Relaxed structures from a DFT study of interstitial H in amorphous In-Ga oxide (In:Ga = 3:1)

They can include metastable forms and reference structures, such as a clean host or a free molecule. Learned potentials proposed many of the starting structures, and made any amorphous part.

A periodic cell (Ga18HIn54O108, charge +1), relaxed in r2SCAN:
181
Lattice="13.2593 0 0 0 13.2593 0 0 0 13.2593" pbc="T T T"
O 1.574 7.735 0.147
In 4.827 10.477 0.056
O 9.73 12.42 0.145
In 4.321 1.304 0.327
O 2.1 2.326 0.291
Ga 5.339 4.539 0.36
O 0.227 0.007 0.534
In 3.461 7.07 0.536
In 8.444 10.637 0.473
O 0.25 4.741 0.757
O 11.46 6.81 0.823
Ga 1.965 4.044 0.911
O 7.207 4.144 0.906
In 11.556 11.423 0.86
O 5.336 6.267 0.975
Ga 1.521 11.942 1.042
In 6.856 7.547 1.096
O 10.25 9.73 1.122
O 10.136 4.483 1.18
O 8.761 6.733 1.213
O 3.13 13.1 1.249
O 4.78 3.098 1.419
O 5.947 0.543 1.52
O 11.669 2.057 1.52
O 0.141 10.631 1.458
O 8.626 1.116 1.862
In 6.894 2.344 2.098
Ga 8.449 5.028 2.085
O 4.662 10.534 2.088
In 12.059 5.15 2.29
In 10.396 8.022 2.291
O 7.733 11.158 2.396
In 12.875 0.642 2.469
O 2.59 4.644 2.54
O 3.247 7.458 2.614
In 10.152 2.46 2.846
In 5.811 12.14 2.819
O 11.208 12.489 2.77
O 6.469 8.582 2.922
H 6.943 9.445 2.855
Ga 2.81 0.257 3.012
O 1.261 12.462 2.965
O 8.427 3.548 3.227
O 0.238 6.453 3.206
In 8.929 12.714 3.156
Ga 2.032 6.229 3.329
In 4.03 3.343 3.517
O 2.482 1.939 3.564
O 10.736 6.348 3.581
In 4.005 9.131 3.558
In 0.122 10.481 3.566
O 11.608 3.733 3.744
O 7.668 5.953 3.731
O 11.7 9.065 3.676
O 6.046 2.481 3.964
O 4.248 12.991 4.012
O 1.941 9.586 4.202
O 5.067 4.961 4.337
O 8.854 8.321 4.25
O 9.883 1.053 4.42
O 7.024 12.873 4.411
O 12.628 1.109 4.476
Ga 7.07 7.621 4.535
In 6.953 4.191 4.914
In 12.414 7.013 4.908
In 10.204 9.756 4.931
Ga 11.308 12.974 4.888
O 9.595 11.74 4.966
Ga 12.57 2.914 5.057
O 2.435 6.183 5.129
O 5.228 7.762 5.117
O 4.651 10.395 5.072
In 9.358 6.154 5.231
O 12.551 11.569 5.165
O 1.069 3.308 5.304
Ga 4.269 6.19 5.404
In 5.852 1.11 5.551
Ga 2.289 1.976 5.636
O 4.106 2.38 5.697
In 3.435 11.963 5.667
O 1.993 0.21 5.94
O 8.806 4.112 5.964
O 13.157 8.6 6.006
Ga 1.634 9.12 5.973
In 9.476 2.058 6.183
O 12.918 5.389 6.191
In 7.776 11.96 6.187
O 7.523 6.77 6.279
O 10.819 6.99 6.424
O 11.433 2.913 6.523
O 7.706 0.791 6.732
In 1.578 4.837 6.713
O 7.213 10.012 6.745
O 1.897 10.883 6.736
O 11.305 0.069 6.805
O 6.409 3.253 6.849
In 5.157 9.352 6.812
In 0.361 12.523 6.808
O 5.078 12.785 6.762
O 3.05 8.469 6.989
O 10.315 9.842 6.952
O 4.073 5.411 7.075
O 2.352 2.923 7.534
In 4.465 3.407 7.606
In 11.448 4.99 7.573
In 11.809 8.546 7.79
Ga 7.115 6.933 8.079
In 10.862 11.661 8.073
In 7.94 3.752 8.236
O 8.735 11.91 8.216
O 9.523 2.042 8.312
O 5.497 7.881 8.329
O 12.9 11.292 8.345
In 11.694 1.663 8.376
In 3.45 6.932 8.436
In 8.572 9.722 8.393
O 0.339 0.73 8.503
O 9.579 4.964 8.506
O 4.378 10.554 8.476
Ga 4.652 12.407 8.496
O 1.678 5.813 8.556
O 0.474 8.71 8.61
In 2.141 10.012 8.675
In 8.073 0.655 8.937
O 12.242 3.593 8.985
O 6.779 5.37 9.011
O 11.729 6.684 9.079
O 8.482 7.715 9.119
O 3.039 12.958 9.128
In 2.15 1.628 9.236
O 10.655 9.745 9.381
O 4.259 2.594 9.544
O 5.991 13.236 9.53
In 0.455 7.043 9.747
O 7.188 2.496 9.842
O 11.19 13.103 9.758
O 2.936 8.461 9.989
O 7 9.918 9.961
O 4.117 5.824 10.091
In 9.926 6.125 10.13
In 13.181 12.297 10.186
In 4.978 8.995 10.325
O 1.547 10.836 10.514
Ga 5.498 1.639 10.583
Ga 5.876 5.759 10.581
O 1.622 3.007 10.706
In 12.967 3.943 10.827
In 6.711 11.73 10.912
O 8.306 13.11 10.911
In 2.852 4.568 10.991
O 1.258 0.298 11.205
O 6.245 7.442 11.151
O 4.731 10.982 11.25
In 2.981 12.296 11.226
O 0.92 5.641 11.252
In 8.034 8.506 11.263
In 11.216 9.286 11.349
In 10.127 12.223 11.33
O 13.048 8.266 11.498
O 4.14 0.723 11.63
O 8.697 5.309 11.73
O 9.944 7.571 11.727
O 9.229 10.266 11.684
O 5.776 4.404 11.81
In 7.717 3.451 11.852
O 11.37 4.985 11.905
O 11.963 11.253 11.894
O 12.533 2.243 11.966
In 1.868 9.234 11.967
O 6.379 1.791 12.327
O 9.21 2.146 12.432
Ga 0.79 1.408 12.607
O 4.031 8.685 12.563
In 13.195 6.585 12.92
Ga 10.024 5.986 13.018
O 2.533 11.029 13.019
O 6.779 11.869 12.99
In 7.948 0.507 13.122
In 10.957 2.994 13.05
O 3.263 4.966 13.063
O 7.031 9.153 13.151

A periodic cell (Ga18HIn54O108, charge +1), relaxed in HSE06:
181
Lattice="13.2593 0 0 0 13.2593 0 0 0 13.2593" pbc="T T T"
O 1.563 7.716 0.109
In 4.742 10.468 0.071
O 9.753 12.41 0.124
In 4.314 1.31 0.335
O 2.107 2.349 0.273
Ga 5.371 4.556 0.365
O 0.229 0.023 0.535
In 8.434 10.65 0.475
In 3.446 7.075 0.553
O 0.27 4.768 0.795
O 11.461 6.822 0.82
Ga 1.974 4.053 0.92
O 7.211 4.139 0.918
In 11.53 11.385 0.857
O 5.34 6.293 0.953
Ga 1.505 11.959 1.042
In 6.869 7.556 1.11
O 10.147 4.497 1.188
O 8.758 6.726 1.209
O 10.215 9.732 1.157
O 3.113 13.114 1.246
O 4.782 3.115 1.401
O 11.632 2.037 1.523
O 0.12 10.656 1.471
O 5.895 0.567 1.554
O 8.609 1.098 1.859
In 6.896 2.336 2.093
Ga 8.461 5.022 2.078
O 4.673 10.523 2.095
In 12.058 5.162 2.297
In 10.413 8.017 2.288
O 7.727 11.177 2.392
In 12.828 0.612 2.451
O 2.61 4.641 2.547
O 3.223 7.464 2.623
In 5.813 12.147 2.804
O 11.183 12.474 2.762
In 10.149 2.454 2.862
O 6.484 8.575 2.925
H 6.949 9.438 2.865
Ga 2.805 0.255 3.012
O 1.249 12.481 2.954
O 8.43 3.536 3.211
O 0.242 6.429 3.246
In 8.926 12.712 3.158
Ga 2.036 6.209 3.349
In 4.062 3.347 3.503
O 2.543 1.942 3.586
O 10.746 6.363 3.587
In 3.972 9.137 3.565
In 0.107 10.485 3.565
O 11.618 3.727 3.728
O 7.677 5.942 3.737
O 11.684 9.085 3.677
O 6.059 2.475 3.965
O 4.231 12.946 4.003
O 1.912 9.584 4.204
O 8.846 8.313 4.276
O 9.868 1.05 4.433
O 12.599 1.106 4.442
O 5.081 4.943 4.359
O 7.012 12.851 4.417
Ga 7.062 7.606 4.537
In 6.968 4.179 4.912
In 12.414 6.985 4.93
In 10.188 9.748 4.929
Ga 11.307 12.97 4.893
Ga 12.567 2.899 5.045
O 9.595 11.733 4.96
O 2.455 6.138 5.142
O 5.223 7.755 5.113
O 4.592 10.37 5.095
In 9.351 6.168 5.225
O 12.571 11.583 5.156
O 1.061 3.282 5.32
Ga 4.285 6.175 5.423
In 5.847 1.08 5.534
Ga 2.315 1.978 5.632
O 4.138 2.351 5.728
In 3.424 11.969 5.678
O 1.987 0.215 5.94
O 8.824 4.12 5.933
O 13.158 8.568 6.016
Ga 1.622 9.132 5.977
In 9.461 2.08 6.177
O 12.908 5.37 6.216
In 7.798 11.97 6.185
O 7.521 6.774 6.281
O 10.818 6.97 6.421
O 11.431 2.894 6.513
O 7.687 0.793 6.728
In 1.566 4.823 6.716
O 11.346 0.042 6.809
In 5.146 9.361 6.814
O 7.196 10.048 6.768
O 1.895 10.884 6.75
In 0.363 12.531 6.812
O 5.051 12.784 6.767
O 6.432 3.303 6.858
O 10.324 9.838 6.944
O 3.029 8.475 7.003
O 4.111 5.423 7.1
O 2.373 2.947 7.524
In 4.485 3.411 7.6
In 11.435 4.962 7.579
In 11.794 8.527 7.772
Ga 7.099 6.944 8.071
In 10.888 11.646 8.077
O 8.77 11.919 8.191
O 9.528 2.02 8.288
In 7.929 3.758 8.254
O 5.489 7.895 8.313
In 11.699 1.646 8.357
In 3.442 6.933 8.438
In 8.567 9.749 8.391
O 12.922 11.313 8.358
O 0.353 0.749 8.502
O 9.571 4.95 8.5
O 1.661 5.849 8.527
O 4.38 10.555 8.495
Ga 4.655 12.41 8.503
O 0.439 8.715 8.627
In 2.118 9.994 8.679
In 8.085 0.648 8.928
O 12.21 3.573 8.993
O 6.804 5.398 9.038
O 11.693 6.679 9.07
O 8.464 7.742 9.103
O 3.054 12.974 9.148
In 2.172 1.645 9.213
O 10.646 9.747 9.365
O 4.294 2.534 9.496
O 6.007 13.218 9.537
In 0.413 7.031 9.728
O 7.212 2.491 9.837
O 11.211 13.082 9.763
O 2.956 8.47 9.985
O 7.015 9.956 9.971
O 4.103 5.792 10.074
In 9.854 6.177 10.077
In 13.195 12.302 10.192
In 4.986 9.044 10.278
O 1.565 10.832 10.517
Ga 5.511 1.621 10.58
Ga 5.856 5.786 10.581
O 1.634 3.032 10.661
In 12.956 3.92 10.817
In 6.714 11.75 10.944
O 8.338 13.098 10.886
In 2.804 4.616 11.018
O 6.227 7.485 11.107
O 1.26 0.29 11.219
O 0.885 5.633 11.224
In 2.984 12.306 11.225
In 8.019 8.535 11.273
In 11.218 9.271 11.317
O 4.741 10.985 11.288
In 10.141 12.193 11.318
O 13.032 8.244 11.484
O 4.165 0.709 11.652
O 8.744 5.283 11.705
O 9.928 7.568 11.698
O 9.247 10.252 11.694
In 7.726 3.452 11.833
O 5.812 4.442 11.82
O 11.962 11.221 11.891
O 12.553 2.258 11.991
O 11.422 4.966 11.971
In 1.87 9.223 11.956
O 6.411 1.791 12.312
O 9.224 2.174 12.439
Ga 0.798 1.407 12.615
O 3.999 8.682 12.588
In 13.183 6.565 12.906
Ga 10.041 5.976 13
O 2.514 11.031 13.023
O 6.829 11.916 12.997
In 8.004 0.524 13.093
In 10.971 3.007 13.064
O 3.247 4.992 13.064
O 7.054 9.146 13.157

A periodic cell (Ga18HIn54O108, charge -1), relaxed in r2SCAN:
181
Lattice="13.2593 0 0 0 13.2593 0 0 0 13.2593" pbc="T T T"
O 1.575 7.756 0.135
In 4.885 10.496 0.072
O 9.743 12.482 0.142
In 4.426 1.332 0.328
O 2.096 2.381 0.288
Ga 5.38 4.545 0.418
O 0.246 0.107 0.497
In 8.501 10.651 0.465
In 3.464 7.087 0.582
O 0.243 4.774 0.804
O 11.447 6.832 0.814
O 10.419 9.746 0.85
In 11.633 11.508 0.805
O 5.353 6.29 0.893
Ga 1.579 12.063 0.946
Ga 1.955 4.065 0.973
O 7.221 4.158 0.974
O 10.12 4.506 1.226
O 8.741 6.766 1.206
In 6.841 7.621 1.217
O 3.159 13.192 1.214
O 0.257 10.717 1.296
O 4.798 3.11 1.476
O 6.04 0.581 1.557
O 11.662 2.136 1.554
O 8.677 1.232 1.912
Ga 8.436 5.12 2.139
O 4.579 10.687 2.08
In 6.929 2.406 2.215
In 12.011 5.192 2.302
In 10.587 8.191 2.268
O 7.838 11.342 2.305
In 12.901 0.724 2.434
O 2.608 4.618 2.606
O 3.128 7.458 2.633
O 11.28 12.522 2.719
In 10.143 2.582 2.897
O 5.991 8.437 2.861
In 5.895 12.123 2.852
O 1.3 12.511 2.913
Ga 2.872 0.279 2.991
O 0.215 6.407 3.248
In 9.011 12.788 3.166
O 8.436 3.692 3.335
Ga 2.002 6.192 3.376
In 0.348 10.568 3.407
O 2.479 1.946 3.546
In 4.039 9.145 3.5
O 12.081 9.154 3.465
In 4.077 3.347 3.594
O 10.734 6.435 3.591
O 7.638 6.135 3.716
O 11.637 3.777 3.78
O 9.408 8.767 3.944
O 4.282 12.996 4.004
O 6.103 2.547 4.076
O 2.029 9.642 4.245
O 9.959 1.097 4.414
O 5.104 4.996 4.42
Ga 6.591 7.625 4.381
O 12.689 1.121 4.462
O 7.072 12.88 4.451
In 12.378 6.91 4.95
In 10.806 10.019 4.885
Ga 11.373 13.032 4.882
O 9.707 11.824 4.975
Ga 12.552 2.918 5.088
In 7.05 4.343 5.094
In 9.167 6.971 5.085
O 4.686 10.388 5.092
O 12.557 11.519 5.085
O 2.318 6.085 5.196
H 7.518 8.536 5.234
O 1.047 3.297 5.342
O 4.934 7.708 5.263
Ga 4.133 6.085 5.501
In 5.891 1.158 5.636
Ga 2.25 1.942 5.581
In 3.437 11.943 5.638
O 4.037 2.402 5.677
O 1.957 0.175 5.887
O 13.085 8.568 5.997
Ga 1.573 9.118 5.972
O 8.743 3.821 6.198
In 7.87 11.884 6.161
In 9.475 1.905 6.256
O 12.825 5.332 6.263
O 7.45 6.292 6.389
O 11.424 2.837 6.543
O 10.718 6.973 6.453
O 1.866 10.881 6.735
O 11.411 0.017 6.809
O 7.719 0.68 6.794
In 1.473 4.763 6.829
In 5.125 9.32 6.831
In 0.364 12.512 6.835
O 4.98 12.864 6.774
O 6.291 3.108 6.921
O 10.36 9.857 6.902
O 7.142 10.097 6.926
O 2.931 8.476 7.079
O 3.966 5.346 7.174
In 11.242 4.92 7.513
O 2.293 2.867 7.59
In 4.382 3.347 7.651
In 11.729 8.477 7.813
Ga 7.061 6.804 8.109
In 10.889 11.616 8.11
In 7.885 3.695 8.225
O 5.458 7.822 8.333
O 8.797 11.873 8.269
In 11.717 1.645 8.416
O 9.576 1.914 8.386
In 8.569 9.698 8.444
O 12.927 11.271 8.373
O 0.351 0.702 8.542
In 3.388 6.915 8.495
O 4.346 10.531 8.481
Ga 4.646 12.38 8.492
O 1.61 5.805 8.624
O 0.4 8.686 8.621
O 9.549 4.815 8.683
In 2.08 9.977 8.675
O 12.274 3.603 8.93
In 8.07 0.602 8.966
O 6.72 5.283 9.109
O 11.657 6.641 9.085
O 8.434 7.659 9.101
O 3.038 12.94 9.14
In 2.139 1.605 9.306
O 10.627 9.677 9.399
O 5.983 13.196 9.538
O 4.215 2.564 9.6
In 0.362 7.041 9.782
O 11.216 13.091 9.766
O 7.173 2.452 9.863
O 2.907 8.462 10.03
O 6.983 9.882 9.983
O 4.049 5.811 10.162
In 9.877 6.125 10.17
In 13.195 12.292 10.213
In 4.956 8.998 10.315
O 1.545 10.829 10.525
Ga 5.496 1.611 10.587
Ga 5.813 5.738 10.647
O 1.556 2.995 10.771
In 12.884 3.967 10.804
In 6.74 11.702 10.928
O 8.279 13.132 10.951
In 2.78 4.569 11.079
O 1.284 0.31 11.207
O 6.193 7.439 11.15
O 4.754 10.968 11.243
In 3.016 12.287 11.211
O 0.852 5.636 11.279
In 7.984 8.487 11.302
In 10.115 12.285 11.335
In 11.154 9.315 11.443
O 12.989 8.276 11.526
O 4.15 0.715 11.648
O 9.174 10.328 11.635
O 9.887 7.588 11.748
In 7.703 3.444 11.838
O 8.644 5.322 11.777
O 12.483 2.257 11.95
O 5.747 4.366 11.858
O 11.307 4.981 11.928
O 11.961 11.299 11.86
In 1.885 9.263 11.997
O 6.366 1.788 12.348
Ga 0.815 1.512 12.539
O 9.186 2.149 12.452
O 4.027 8.717 12.617
In 13.192 6.607 12.949
O 2.595 11.089 12.984
O 6.767 11.871 13
In 10.924 3.017 13.072
O 3.215 4.997 13.116
Ga 9.962 6.019 13.06
In 7.919 0.52 13.211
O 7.068 9.168 13.175

A periodic cell (Ga18HIn54O108, charge -1), relaxed in HSE06:
181
Lattice="13.2593 0 0 0 13.2593 0 0 0 13.2593" pbc="T T T"
O 1.565 7.748 0.077
In 4.903 10.477 0.074
O 9.744 12.476 0.127
In 4.443 1.332 0.326
O 2.078 2.41 0.274
Ga 5.419 4.547 0.424
O 0.251 0.119 0.494
In 8.493 10.661 0.477
In 3.439 7.082 0.611
O 0.25 4.818 0.839
O 11.43 6.845 0.82
In 11.613 11.458 0.807
O 5.341 6.294 0.875
O 10.372 9.754 0.912
Ga 1.575 12.08 0.938
Ga 1.949 4.079 0.98
O 7.221 4.149 1.009
O 10.121 4.514 1.249
O 8.71 6.746 1.188
In 6.828 7.614 1.214
O 3.15 13.224 1.21
O 0.252 10.742 1.302
O 4.795 3.115 1.457
O 6.043 0.598 1.552
O 11.633 2.13 1.561
O 8.675 1.229 1.922
Ga 8.443 5.114 2.144
O 4.624 10.684 2.076
In 6.939 2.402 2.225
In 12.006 5.21 2.311
In 10.602 8.197 2.291
O 7.833 11.377 2.303
In 12.853 0.695 2.408
O 2.621 4.62 2.611
O 3.096 7.467 2.647
O 11.259 12.508 2.698
In 5.897 12.151 2.846
In 10.143 2.585 2.915
O 5.97 8.395 2.861
O 1.291 12.529 2.898
Ga 2.861 0.288 2.985
In 9.019 12.793 3.168
O 8.44 3.685 3.345
O 0.216 6.386 3.295
Ga 2.002 6.175 3.402
In 0.354 10.586 3.403
In 4.039 9.152 3.487
O 12.077 9.2 3.45
O 2.515 1.956 3.561
In 4.094 3.354 3.59
O 10.748 6.451 3.603
O 7.655 6.126 3.729
O 11.642 3.781 3.776
O 9.426 8.768 3.961
O 4.26 12.968 3.986
O 6.1 2.541 4.074
O 2.025 9.657 4.239
O 9.957 1.099 4.429
O 12.668 1.119 4.426
O 5.114 4.986 4.441
Ga 6.581 7.598 4.382
O 7.06 12.883 4.463
In 10.814 10.034 4.874
Ga 11.379 13.033 4.895
In 12.375 6.875 4.981
O 9.713 11.832 4.971
Ga 12.543 2.901 5.077
In 7.058 4.339 5.092
In 9.167 6.989 5.086
O 4.648 10.375 5.098
O 12.568 11.528 5.076
O 2.337 6.033 5.214
H 7.517 8.526 5.218
O 4.932 7.697 5.271
O 1.03 3.271 5.371
Ga 4.146 6.071 5.526
Ga 2.261 1.94 5.565
In 3.436 11.951 5.636
In 5.895 1.169 5.652
O 4.042 2.399 5.689
O 1.953 0.176 5.885
O 13.102 8.538 5.992
Ga 1.577 9.128 5.962
O 8.723 3.801 6.21
In 7.886 11.896 6.154
In 9.472 1.908 6.264
O 12.816 5.321 6.307
O 7.455 6.291 6.385
O 10.713 6.965 6.448
O 11.423 2.824 6.539
O 1.873 10.882 6.746
O 7.716 0.681 6.8
In 1.461 4.75 6.843
In 5.129 9.326 6.811
In 0.377 12.512 6.848
O 4.958 12.881 6.771
O 11.456 13.254 6.815
O 6.282 3.119 6.921
O 10.399 9.865 6.888
O 7.15 10.114 6.911
O 2.914 8.48 7.091
O 4.003 5.361 7.207
In 11.238 4.891 7.54
O 2.3 2.894 7.604
In 4.378 3.351 7.649
In 11.722 8.46 7.787
Ga 7.049 6.813 8.094
In 10.917 11.603 8.115
In 7.858 3.708 8.219
O 8.83 11.875 8.234
O 5.457 7.84 8.306
In 11.733 1.625 8.406
O 9.609 1.87 8.373
In 8.571 9.717 8.426
O 12.955 11.284 8.393
O 0.365 0.71 8.544
In 3.376 6.92 8.503
O 4.373 10.536 8.472
Ga 4.647 12.389 8.487
O 1.593 5.839 8.61
O 0.368 8.678 8.636
O 9.537 4.795 8.684
In 2.05 9.956 8.676
In 8.095 0.592 8.958
O 12.246 3.58 8.951
O 6.731 5.31 9.123
O 11.611 6.637 9.075
O 8.419 7.681 9.073
O 3.053 12.946 9.16
In 2.15 1.614 9.302
O 10.612 9.677 9.372
O 5.999 13.184 9.532
O 4.243 2.502 9.557
O 7.197 2.447 9.842
In 0.305 7.023 9.773
O 11.237 13.058 9.78
O 2.951 8.484 10.024
O 7.019 9.922 9.98
In 9.801 6.162 10.124
O 4.034 5.785 10.154
In 4.992 9.055 10.211
In 13.207 12.282 10.232
O 1.564 10.814 10.531
Ga 5.507 1.59 10.574
Ga 5.794 5.765 10.649
O 1.562 3.017 10.742
In 12.861 3.943 10.815
In 6.736 11.726 10.938
O 8.303 13.114 10.926
In 2.719 4.622 11.102
O 6.177 7.486 11.101
O 1.287 0.306 11.212
In 3.025 12.291 11.214
O 0.801 5.628 11.264
In 7.967 8.519 11.316
O 4.768 10.952 11.255
In 10.122 12.257 11.336
In 11.147 9.293 11.39
O 12.931 8.228 11.504
O 4.181 0.693 11.662
O 9.852 7.581 11.723
O 9.195 10.307 11.656
In 7.713 3.433 11.794
O 8.67 5.294 11.754
O 5.788 4.4 11.867
O 11.952 11.262 11.864
O 12.484 2.261 11.974
O 11.325 4.951 11.99
In 1.96 9.265 11.997
O 6.389 1.785 12.321
Ga 0.815 1.51 12.545
O 9.182 2.164 12.468
O 4.013 8.718 12.691
In 13.167 6.61 12.943
Ga 9.961 6.01 13.05
O 2.602 11.111 12.983
O 6.789 11.886 12.994
In 10.919 3.023 13.088
O 3.176 5.027 13.114
In 7.943 0.531 13.207
O 7.066 9.172 13.193

A periodic cell (Ga18In54O108), relaxed in r2SCAN:
180
Lattice="13.2593 0 0 0 13.2593 0 0 0 13.2593" pbc="T T T"
In 4.909 10.477 0.056
O 9.764 12.451 0.122
O 1.637 7.745 0.154
In 4.406 1.334 0.317
O 2.173 2.37 0.265
Ga 5.424 4.579 0.376
O 0.309 0.093 0.494
In 8.511 10.635 0.462
In 3.542 7.097 0.578
O 0.318 4.76 0.817
O 11.479 6.801 0.805
In 11.638 11.468 0.803
O 7.263 4.124 0.919
O 5.439 6.311 0.939
O 10.412 9.719 0.874
Ga 2.029 4.056 0.959
Ga 1.606 12.025 0.955
O 10.161 4.463 1.212
O 8.789 6.728 1.219
O 3.203 13.137 1.222
O 0.264 10.697 1.308
O 4.837 3.133 1.446
In 6.921 7.654 1.396
O 6.013 0.551 1.537
O 11.715 2.095 1.512
O 8.686 1.171 1.858
In 6.937 2.354 2.126
Ga 8.5 5.031 2.083
O 4.723 10.534 2.089
In 12.051 5.162 2.287
In 10.564 8.152 2.262
O 7.843 11.306 2.304
In 12.935 0.681 2.426
O 2.679 4.632 2.6
O 3.217 7.431 2.651
O 11.287 12.508 2.705
In 10.192 2.498 2.842
In 5.902 12.099 2.832
O 1.331 12.479 2.921
Ga 2.889 0.27 2.986
In 9.02 12.757 3.14
O 0.246 6.414 3.216
O 6.137 8.238 3.17
O 8.457 3.556 3.265
Ga 2.027 6.204 3.356
In 0.349 10.53 3.419
O 2.498 1.948 3.508
O 12.039 9.139 3.466
In 4.099 3.373 3.552
O 10.791 6.423 3.576
In 4.132 9.085 3.572
O 7.769 5.952 3.722
O 11.638 3.746 3.751
O 6.073 2.541 3.999
O 9.317 8.72 3.966
O 4.306 12.997 4.004
O 2.048 9.6 4.237
O 9.955 1.073 4.4
O 12.685 1.098 4.446
O 7.072 12.873 4.428
O 5.256 5.192 4.48
Ga 6.326 6.96 4.469
In 12.426 6.891 4.942
In 10.761 9.983 4.871
Ga 11.375 13.002 4.867
In 7.137 4.133 4.991
In 9.234 6.918 5.026
O 9.706 11.8 4.952
Ga 12.547 2.892 5.067
O 4.704 10.404 5.106
O 12.559 11.497 5.08
O 2.271 6.006 5.184
O 1.036 3.275 5.342
O 4.834 7.698 5.368
Ga 2.267 1.947 5.546
In 5.871 1.113 5.574
O 4.044 2.492 5.604
Ga 4.027 6.069 5.595
In 3.428 11.935 5.629
O 1.969 0.182 5.861
O 13.094 8.554 5.993
Ga 1.575 9.121 5.967
In 7.878 11.861 6.135
In 9.489 1.907 6.237
O 8.779 3.883 6.193
O 7.36 6.731 6.179
O 12.834 5.311 6.258
O 10.733 6.942 6.44
O 11.422 2.828 6.527
O 1.867 10.884 6.723
O 11.41 0.007 6.795
O 7.723 0.679 6.754
In 5.134 9.341 6.843
O 7.19 10.016 6.834
In 0.37 12.518 6.818
O 4.95 12.896 6.767
O 6.323 3.093 6.857
In 1.44 4.691 6.884
O 10.371 9.841 6.895
O 2.894 8.473 7.108
O 3.924 5.304 7.228
In 11.253 4.913 7.508
O 2.328 2.815 7.567
In 4.415 3.313 7.637
In 11.735 8.461 7.798
Ga 7.032 6.895 8.033
In 10.903 11.602 8.095
In 7.895 3.668 8.225
O 8.793 11.858 8.228
O 5.422 7.838 8.336
In 11.723 1.635 8.405
O 9.572 1.914 8.361
In 8.581 9.685 8.419
O 12.948 11.271 8.363
O 0.357 0.699 8.533
In 3.349 6.922 8.517
O 4.357 10.543 8.469
Ga 4.644 12.388 8.485
O 1.59 5.78 8.649
O 0.383 8.678 8.641
O 9.551 4.8 8.662
In 2.058 9.98 8.673
In 8.077 0.582 8.934
O 12.306 3.594 8.908
O 6.703 5.316 8.952
O 8.445 7.642 9.024
O 11.649 6.634 9.08
O 3.038 12.926 9.14
In 2.152 1.589 9.306
O 10.633 9.678 9.389
O 5.999 13.19 9.519
O 4.249 2.54 9.575
O 11.22 13.077 9.748
O 7.186 2.448 9.847
In 0.345 7.031 9.8
O 2.901 8.466 10.034
O 7.005 9.857 9.974
O 4.074 5.815 10.148
In 9.843 6.148 10.12
In 13.208 12.293 10.203
In 4.96 8.978 10.321
O 1.549 10.825 10.533
Ga 5.517 1.598 10.583
Ga 5.854 5.726 10.563
O 1.596 3.004 10.754
In 12.915 3.958 10.79
In 6.748 11.686 10.899
O 8.298 13.104 10.919
In 2.801 4.586 11.073
O 6.231 7.417 11.097
O 1.31 0.307 11.194
O 4.769 10.958 11.228
In 3.029 12.27 11.21
O 0.874 5.633 11.295
In 7.985 8.48 11.345
In 10.132 12.25 11.317
In 11.178 9.295 11.42
O 4.172 0.699 11.638
O 13.016 8.264 11.55
O 9.185 10.294 11.643
O 8.678 5.31 11.746
O 9.904 7.574 11.728
In 7.737 3.433 11.838
O 5.798 4.385 11.813
O 12.536 2.237 11.93
O 11.341 4.933 11.94
O 11.975 11.277 11.854
In 1.903 9.244 11.99
O 6.391 1.781 12.339
O 9.22 2.123 12.417
Ga 0.858 1.496 12.541
O 4.071 8.7 12.573
In 10.962 2.983 13.035
Ga 10.011 5.997 13.025
In 13.249 6.602 12.979
O 2.628 11.055 12.993
O 6.788 11.842 12.975
O 3.29 5.004 13.11
In 7.95 0.49 13.154
O 7.082 9.117 13.244
